Relaxed structures: P63/mmc Ti(10-11) on I-42d MgGeP2(100)

4 cells of Ti(10-11) on 1 of MgGeP2(100), with [1-210] along [010]; the film is strained by +0.1% and −1.9% in the plane and +1.2% along its normal. The learned potential PET-MAD placed the film on the substrate, for up to three pairs of terminations. DFT then relaxed up to 6 Å on each side of the interface, with the rest of the substrate held and the rest of the film rigid, and the same atoms of each slab alone.

The interface (14 Ge, 14 Mg, 28 P and 48 Ti atoms), relaxed in r2SCAN+rVV10:
104
Lattice="5.7457 0 0 0 10.5878 0 0 0 46.08" pbc="T T F"
P 0.768 8.489 6.856
P 5 6.987 7.06
Mg 2.767 7.796 8.272
Ge 2.406 3.184 8.546
Mg 0.284 10.153 8.617
Ge 5.506 5.594 8.738
P 4.334 3.839 9.664
P 1.694 1.324 9.811
P 1.367 6.554 10.06
P 4.221 9.187 10.06
Mg 0.039 2.579 11.343
Mg 2.969 5.184 11.416
Ge 0.014 7.936 11.369
Ge 2.885 10.585 11.365
P 1.436 9.264 12.638
P 4.136 1.323 12.811
P 4.483 6.617 12.811
P 1.436 3.97 12.984
Mg 0 0 14.248
Ge 2.873 2.647 14.248
Ge 0 5.294 14.248
Mg 2.873 7.941 14.248
P 4.309 3.97 15.511
P 1.61 1.323 15.684
P 1.263 6.617 15.684
P 4.309 9.264 15.857
Ge 2.873 0 17.121
Mg 0 2.647 17.121
Mg 2.873 5.294 17.121
Ge 0 7.941 17.121
P 1.436 9.264 18.384
P 4.136 1.323 18.557
P 4.483 6.617 18.557
P 1.436 3.97 18.73
Mg 0 0 19.993
Ge 2.873 2.647 19.993
Ge 0 5.294 19.993
Mg 2.873 7.941 19.993
P 4.309 3.97 21.257
P 1.61 1.323 21.43
P 1.263 6.617 21.43
P 4.333 9.269 21.555
Ge 2.907 10.569 22.82
Mg 5.67 2.581 22.878
Mg 2.688 5.093 22.866
Ge 5.733 7.964 22.862
P 4.333 6.556 24.098
P 1.402 9.436 24.158
P 4.192 1.176 24.497
P 1.306 3.776 24.638
Mg 0.919 1.055 25.64
Ge 5.325 5.094 25.565
Mg 2.797 7.916 25.573
Ge 3.679 2.659 26.311
P 5.219 8.641 26.567
Ti 3.909 0.019 26.715
Ti 1.425 4 27.101
P 2.674 6.016 27.378
Ti 4.431 4.531 27.959
Ti 0.616 7.02 27.996
Ti 0.963 9.815 28.177
Ti 5.331 1.793 28.336
Ti 2.337 1.742 28.371
Ti 3.745 7.909 28.375
Ti 2.373 5.714 29.946
Ti 3.759 0.166 29.974
Ti 0.833 3.44 30.221
Ti 5.144 5.808 30.219
Ti 0.901 0.577 30.378
Ti 3.763 3.185 30.398
Ti 2.173 8.49 30.437
Ti 5.29 8.544 30.473
Ti 2.288 1.748 32.363
Ti 5.208 1.736 32.362
Ti 0.869 6.956 32.384
Ti 3.733 7.008 32.354
Ti 2.306 4.531 32.679
Ti 5.179 4.531 32.679
Ti 0.869 9.825 32.679
Ti 3.742 9.825 32.679
Ti 0.869 2.929 34.61
Ti 3.742 2.929 34.61
Ti 2.305 8.223 34.61
Ti 5.178 8.223 34.61
Ti 2.306 0.461 34.915
Ti 5.179 0.461 34.915
Ti 0.87 5.755 34.915
Ti 3.743 5.755 34.915
Ti 2.303 4.159 36.848
Ti 5.176 4.159 36.848
Ti 0.867 9.453 36.848
Ti 3.74 9.453 36.848
Ti 0.868 1.706 37.223
Ti 3.741 1.706 37.223
Ti 2.304 7 37.223
Ti 5.177 7 37.223
Ti 2.294 0.035 38.945
Ti 5.167 0.035 38.945
Ti 0.857 5.329 38.945
Ti 3.73 5.329 38.945
Ti 2.293 2.852 39.272
Ti 5.166 2.852 39.272
Ti 0.857 8.146 39.272
Ti 3.73 8.146 39.272

The slab of I-42d MgGeP2(100) alone (14 Ge, 14 Mg and 28 P atoms), relaxed in r2SCAN+rVV10:
56
Lattice="5.7457 0 0 0 10.5878 0 0 0 33.6" pbc="T T F"
P 0.768 8.489 6.601
P 5 6.987 6.805
Mg 2.767 7.796 8.018
Ge 2.406 3.184 8.291
Mg 0.284 10.153 8.363
Ge 5.506 5.594 8.484
P 4.334 3.839 9.41
P 1.694 1.324 9.556
P 1.367 6.554 9.806
P 4.221 9.187 9.805
Mg 0.039 2.579 11.089
Ge 0.014 7.936 11.115
Ge 2.885 10.585 11.111
Mg 2.969 5.184 11.162
P 1.436 9.264 12.383
P 4.136 1.323 12.557
P 4.483 6.617 12.557
P 1.436 3.97 12.73
Mg 0 0 13.993
Ge 2.873 2.647 13.993
Ge 0 5.294 13.993
Mg 2.873 7.941 13.993
P 4.309 3.97 15.256
P 1.61 1.323 15.43
P 1.263 6.617 15.43
P 4.309 9.264 15.603
Ge 2.873 0 16.866
Mg 0 2.647 16.866
Mg 2.873 5.294 16.866
Ge 0 7.941 16.866
P 1.436 9.264 18.129
P 4.136 1.323 18.303
P 4.483 6.617 18.303
P 1.436 3.97 18.476
Mg 0 0 19.739
Ge 2.873 2.647 19.739
Ge 0 5.294 19.739
Mg 2.873 7.941 19.739
P 4.309 3.97 21.002
P 1.61 1.323 21.175
P 1.263 6.617 21.175
P 4.33 9.275 21.314
Mg 2.815 5.203 22.568
Ge 5.735 7.965 22.608
Ge 2.896 10.564 22.585
Mg 5.695 2.646 22.685
P 4.394 6.583 23.918
P 1.492 9.261 23.894
P 3.965 1.355 24.143
P 1.502 3.96 24.352
Ge 0.308 5.724 25.241
Ge 1.999 1.94 25.335
Mg 5.642 10.476 25.458
Mg 2.949 7.879 25.606
P 0.744 7.107 26.956
P 4.988 8.612 27.001

The strained slab of P63/mmc Ti(10-11) alone (48 Ti atoms), relaxed in r2SCAN+rVV10:
48
Lattice="5.7457 0 0 0 10.5878 0 0 0 25.6" pbc="T T F"
Ti 0.863 4.531 7.12
Ti 3.735 4.531 7.119
Ti 2.3 9.825 7.118
Ti 5.172 9.826 7.12
Ti 2.305 2.104 7.467
Ti 5.178 2.105 7.469
Ti 0.87 7.399 7.468
Ti 3.741 7.399 7.468
Ti 0.865 0.412 9.253
Ti 3.738 0.413 9.253
Ti 2.301 5.707 9.253
Ti 5.174 5.706 9.253
Ti 0.871 3.247 9.569
Ti 3.744 3.248 9.569
Ti 2.308 8.542 9.569
Ti 5.181 8.54 9.57
Ti 2.306 1.686 11.525
Ti 5.178 1.685 11.526
Ti 0.869 6.979 11.525
Ti 3.742 6.979 11.525
Ti 2.308 4.514 11.835
Ti 5.181 4.514 11.835
Ti 0.872 9.808 11.835
Ti 3.745 9.808 11.835
Ti 0.871 2.912 13.766
Ti 3.744 2.912 13.766
Ti 2.308 8.206 13.766
Ti 5.181 8.206 13.766
Ti 2.309 0.444 14.071
Ti 5.181 0.444 14.071
Ti 0.872 5.738 14.071
Ti 3.745 5.738 14.071
Ti 2.306 4.142 16.004
Ti 5.179 4.142 16.004
Ti 0.869 9.436 16.004
Ti 3.742 9.436 16.004
Ti 0.871 1.689 16.378
Ti 3.744 1.689 16.378
Ti 2.307 6.982 16.378
Ti 5.18 6.982 16.378
Ti 2.296 0.018 18.101
Ti 5.169 0.018 18.101
Ti 0.86 5.312 18.101
Ti 3.733 5.312 18.101
Ti 2.296 2.835 18.428
Ti 5.169 2.835 18.428
Ti 0.859 8.129 18.428
Ti 3.732 8.129 18.428

The interface (14 Ge, 14 Mg, 28 P and 48 Ti atoms), relaxed in r2SCAN+rVV10:
104
Lattice="5.7457 0 0 0 10.5878 0 0 0 46.08" pbc="T T F"
P 3.9 5.692 6.945
P 2.239 4.255 7.126
Ge 3.332 2.536 8.382
Ge 0.035 5.057 8.438
Mg 3.176 7.465 8.573
Mg 5.265 0.74 8.794
P 1.728 1.377 9.738
P 1.16 6.672 9.744
P 4.499 3.845 9.936
P 4.306 9.283 9.955
Mg 2.848 5.29 11.245
Ge 0.003 7.956 11.28
Ge 2.838 10.586 11.257
Mg 0.169 2.516 11.409
P 1.436 9.264 12.547
P 4.136 1.323 12.72
P 4.483 6.617 12.72
P 1.436 3.97 12.893
Mg 0 0 14.156
Ge 2.873 2.647 14.156
Ge 0 5.294 14.156
Mg 2.873 7.941 14.156
P 4.309 3.97 15.42
P 1.61 1.323 15.593
P 1.263 6.617 15.593
P 4.309 9.264 15.766
Ge 2.873 0 17.029
Mg 0 2.647 17.029
Mg 2.873 5.294 17.029
Ge 0 7.941 17.029
P 1.436 9.264 18.293
P 4.136 1.323 18.466
P 4.483 6.617 18.466
P 1.436 3.97 18.639
Mg 0 0 19.902
Ge 2.873 2.647 19.902
Ge 0 5.294 19.902
Mg 2.873 7.941 19.902
P 4.309 3.97 21.165
P 1.61 1.323 21.339
P 1.263 6.617 21.339
P 4.251 9.358 21.486
Ge 5.727 7.997 22.631
Mg 5.538 2.442 22.733
Ge 2.855 0.031 22.875
Mg 2.907 5.375 22.867
P 1.211 3.947 24.061
P 1.336 9.227 24.055
P 4.496 6.913 24.239
P 3.951 1.38 24.479
Ge 5.704 5.301 25.47
Ge 2.172 2.598 25.639
Mg 0.389 0.316 25.691
Mg 3.436 8.83 25.655
Ti 0.557 7.814 26.169
P 2.255 6.111 26.32
Ti 3.897 1.346 27.19
P 5.255 3.332 27.412
Ti 3.137 4.378 27.798
Ti 1.26 1.9 27.996
Ti 0.493 5.488 28.036
Ti 3.399 7.161 28.149
Ti 4.885 9.525 28.168
Ti 2.018 9.683 28.2
Ti 3.373 0.68 29.992
Ti 4.912 3.068 29.968
Ti 0.532 8.111 30.027
Ti 0.501 0.441 30.145
Ti 2.017 5.833 30.207
Ti 4.684 5.858 30.196
Ti 2 3.091 30.376
Ti 3.401 8.445 30.441
Ti 3.41 4.541 32.338
Ti 0.483 4.558 32.267
Ti 1.917 9.888 32.298
Ti 4.86 9.887 32.296
Ti 0.525 1.773 32.609
Ti 3.398 1.773 32.609
Ti 1.961 7.067 32.609
Ti 4.834 7.067 32.609
Ti 1.961 3.376 34.539
Ti 4.834 3.376 34.539
Ti 0.524 8.669 34.539
Ti 3.397 8.669 34.539
Ti 1.962 0.549 34.845
Ti 4.835 0.549 34.845
Ti 0.525 5.843 34.845
Ti 3.398 5.843 34.845
Ti 0.522 2.145 36.778
Ti 3.395 2.145 36.778
Ti 1.959 7.439 36.778
Ti 4.832 7.439 36.778
Ti 1.96 4.599 37.152
Ti 4.833 4.599 37.152
Ti 0.524 9.893 37.152
Ti 3.396 9.893 37.152
Ti 1.949 0.976 38.874
Ti 4.822 0.976 38.874
Ti 0.513 6.27 38.874
Ti 3.386 6.27 38.874
Ti 0.512 3.452 39.202
Ti 3.385 3.452 39.202
Ti 1.949 8.746 39.202
Ti 4.822 8.746 39.202

The slab of I-42d MgGeP2(100) alone (14 Ge, 14 Mg and 28 P atoms), relaxed in r2SCAN+rVV10:
56
Lattice="5.7457 0 0 0 10.5878 0 0 0 33.6" pbc="T T F"
P 3.9 5.692 6.718
P 2.239 4.255 6.899
Ge 3.332 2.536 8.155
Ge 0.035 5.057 8.21
Mg 3.176 7.465 8.347
Mg 5.265 0.74 8.567
P 1.728 1.377 9.511
P 1.16 6.672 9.517
P 4.499 3.845 9.709
P 4.306 9.283 9.728
Mg 2.848 5.29 11.018
Ge 2.838 10.586 11.03
Ge 0.003 7.956 11.053
Mg 0.169 2.516 11.182
P 1.436 9.264 12.32
P 4.136 1.323 12.493
P 4.483 6.617 12.493
P 1.436 3.97 12.666
Mg 0 0 13.929
Ge 2.873 2.647 13.929
Ge 0 5.294 13.929
Mg 2.873 7.941 13.929
P 4.309 3.97 15.193
P 1.61 1.323 15.366
P 1.263 6.617 15.366
P 4.309 9.264 15.539
Ge 2.873 0 16.802
Mg 0 2.647 16.802
Mg 2.873 5.294 16.802
Ge 0 7.941 16.802
P 1.436 9.264 18.065
P 4.136 1.323 18.239
P 4.483 6.617 18.239
P 1.436 3.97 18.412
Mg 0 0 19.675
Ge 2.873 2.647 19.675
Ge 0 5.294 19.675
Mg 2.873 7.941 19.675
P 4.309 3.97 20.938
P 1.61 1.323 21.112
P 1.263 6.617 21.112
P 4.306 9.282 21.286
Mg 5.572 2.511 22.441
Mg 2.885 5.272 22.588
Ge 5.725 7.963 22.554
Ge 2.903 10.58 22.591
P 1.27 3.833 23.9
P 1.426 9.275 23.884
P 4.028 1.362 24.101
P 4.568 6.647 24.053
Mg 0.477 0.718 25.092
Mg 2.577 7.463 25.259
Ge 5.73 5.073 25.382
Ge 2.422 2.521 25.451
P 3.55 4.263 26.707
P 1.864 5.685 26.876
